Relaxed surfaces of Nb3Al (Cmcm)

Miller indices refer to the conventional cell with roughly a = 6.2 Å, b = 9.6 Å, c = 4.7 Å. A slab's termination, or an adsorbate's site, needn't be the most stable one. Unless it was free, the lattice is the bulk crystal's, which may come from another functional.

A (001) slab (4 Al and 12 Nb atoms), relaxed in r2SCAN:
16
Lattice="5.7018 0 0 -2.3394 5.1997 0 0 0 21.8404" pbc="T T F"
Al 2.861 1.837 7.11
Nb -1.271 4.509 7.429
Nb -0.041 1.944 7.595
Nb 1.573 4.439 7.595
Nb 1.732 0.816 9.623
Nb 3.328 3.285 9.623
Nb 4.622 0.698 9.783
Al 0.405 3.425 9.873
Al 2.957 1.775 11.967
Nb -1.26 4.502 12.057
Nb 0.034 1.914 12.218
Nb 1.63 4.383 12.218
Nb 1.79 0.761 14.245
Nb 3.403 3.255 14.245
Nb 4.634 0.691 14.411
Al 0.501 3.363 14.73

A (001) slab with Cl added as an adsorbate (8 Al, 1 Cl and 24 Nb atoms), relaxed in r2SCAN with the first 16 atoms held:
33
Lattice="3.3624 5.1997 0 -8.0412 5.1997 0 0 0 21.8404" pbc="T T F"
Al -2.84 1.837 5.86
Al -5.18 7.037 5.86
Nb -6.973 4.509 6.179
Nb -1.271 4.509 6.179
Nb -0.041 1.944 6.345
Nb -4.129 4.439 6.345
Nb 1.573 4.439 6.345
Nb -2.38 7.144 6.345
Nb -2.373 3.285 8.373
Nb -6.309 6.016 8.373
Nb -0.607 6.016 8.373
Nb -4.713 8.485 8.373
Nb -1.08 0.698 8.533
Nb -3.419 5.898 8.533
Al -5.296 3.425 8.623
Al 0.405 3.425 8.623
Al -2.745 1.775 10.715
Al -5.088 6.977 10.721
Nb -6.959 4.5 10.842
Nb -1.263 4.504 10.789
Nb -4.073 4.388 10.939
Nb -2.31 7.114 10.939
Nb 0.034 1.909 10.964
Nb 1.636 4.385 10.964
Nb -2.333 3.278 12.987
Nb -0.584 5.983 12.987
Nb -1.177 0.761 13.125
Nb -3.439 5.911 13.146
Nb -6.203 5.99 13.053
Nb -4.645 8.399 13.053
Al -5.16 3.336 13.409
Al 0.439 3.403 13.404
Cl -7.744 5.007 14.958

A (001) slab with Cl added as an adsorbate (8 Al, 1 Cl and 24 Nb atoms), relaxed in r2SCAN with the first 16 atoms held:
33
Lattice="3.3624 5.1997 0 -8.0412 5.1997 0 0 0 21.8404" pbc="T T F"
Al -2.84 1.837 5.86
Al -5.18 7.037 5.86
Nb -6.973 4.509 6.179
Nb -1.271 4.509 6.179
Nb -0.041 1.944 6.345
Nb -4.129 4.439 6.345
Nb 1.573 4.439 6.345
Nb -2.38 7.144 6.345
Nb -2.373 3.285 8.373
Nb -6.309 6.016 8.373
Nb -0.607 6.016 8.373
Nb -4.713 8.485 8.373
Nb -1.08 0.698 8.533
Nb -3.419 5.898 8.533
Al -5.296 3.425 8.623
Al 0.405 3.425 8.623
Al -2.758 1.784 10.722
Nb -6.959 4.5 10.8
Nb -1.248 4.494 10.8
Al -5.103 6.987 10.799
Nb 0.032 1.899 10.93
Nb -4.069 4.394 10.945
Nb 1.643 4.391 10.93
Nb -2.314 7.107 10.945
Nb -2.232 3.253 13.007
Nb -0.518 5.902 13.007
Nb -0.967 0.626 13.138
Nb -6.276 5.819 13.101
Nb -4.519 8.536 13.101
Nb -3.274 5.804 13.171
Al -5.083 3.287 13.446
Al 0.525 3.348 13.367
Cl -4.811 6.799 14.991

A (001) slab with OH added as an adsorbate (8 Al, 1 H, 24 Nb and 1 O atoms), relaxed in r2SCAN with the first 16 atoms held:
34
Lattice="3.3624 5.1997 0 -8.0412 5.1997 0 0 0 21.8404" pbc="T T F"
Al -2.84 1.837 5.86
Al -5.18 7.037 5.86
Nb -6.973 4.509 6.179
Nb -1.271 4.509 6.179
Nb -0.041 1.944 6.345
Nb -4.129 4.439 6.345
Nb 1.573 4.439 6.345
Nb -2.38 7.144 6.345
Nb -2.373 3.285 8.373
Nb -6.309 6.016 8.373
Nb -0.607 6.016 8.373
Nb -4.713 8.485 8.373
Nb -1.08 0.698 8.533
Nb -3.419 5.898 8.533
Al -5.296 3.425 8.623
Al 0.405 3.425 8.623
Al -2.758 1.783 10.722
Al -5.096 6.983 10.735
Nb -1.271 4.509 10.786
Nb -3.6 9.701 10.828
Nb -4.08 4.395 10.938
Nb -2.32 7.117 10.937
Nb 0.022 1.912 10.955
Nb 1.629 4.396 10.956
Nb -2.326 3.288 12.998
Nb -6.229 5.957 13.05
Nb -0.591 5.972 12.998
Nb -3.436 5.909 13.138
Nb 2.178 5.965 13.092
Nb -4.627 8.435 13.053
Al 0.448 3.397 13.403
Al -1.777 8.522 13.42
O -7.779 5.032 14.406
H -7.766 5.027 15.367

A (001) slab with OH added as an adsorbate (8 Al, 1 H, 24 Nb and 1 O atoms), relaxed in r2SCAN with the first 16 atoms held:
34
Lattice="3.3624 5.1997 0 -8.0412 5.1997 0 0 0 21.8404" pbc="T T F"
Al -2.84 1.837 5.86
Al -5.18 7.037 5.86
Nb -6.973 4.509 6.179
Nb -1.271 4.509 6.179
Nb -0.041 1.944 6.345
Nb -4.129 4.439 6.345
Nb 1.573 4.439 6.345
Nb -2.38 7.144 6.345
Nb -2.373 3.285 8.373
Nb -6.309 6.016 8.373
Nb -0.607 6.016 8.373
Nb -4.713 8.485 8.373
Nb -1.08 0.698 8.533
Nb -3.419 5.898 8.533
Al -5.296 3.425 8.623
Al 0.405 3.425 8.623
Al -2.758 1.783 10.723
Nb -6.962 4.502 10.799
Nb -1.25 4.496 10.806
Al -5.104 6.988 10.78
Nb 0.032 1.908 10.942
Nb -4.068 4.391 10.948
Nb 1.636 4.388 10.942
Nb -2.311 7.108 10.948
Nb -2.245 3.257 13.013
Nb -0.529 5.911 13.013
Nb -0.962 0.622 13.145
Nb -6.274 5.836 13.081
Nb -4.534 8.527 13.081
Nb -3.283 5.81 13.153
Al -5.097 3.297 13.441
Al 0.505 3.36 13.395
O -4.787 6.782 14.43
H -4.869 6.837 15.386
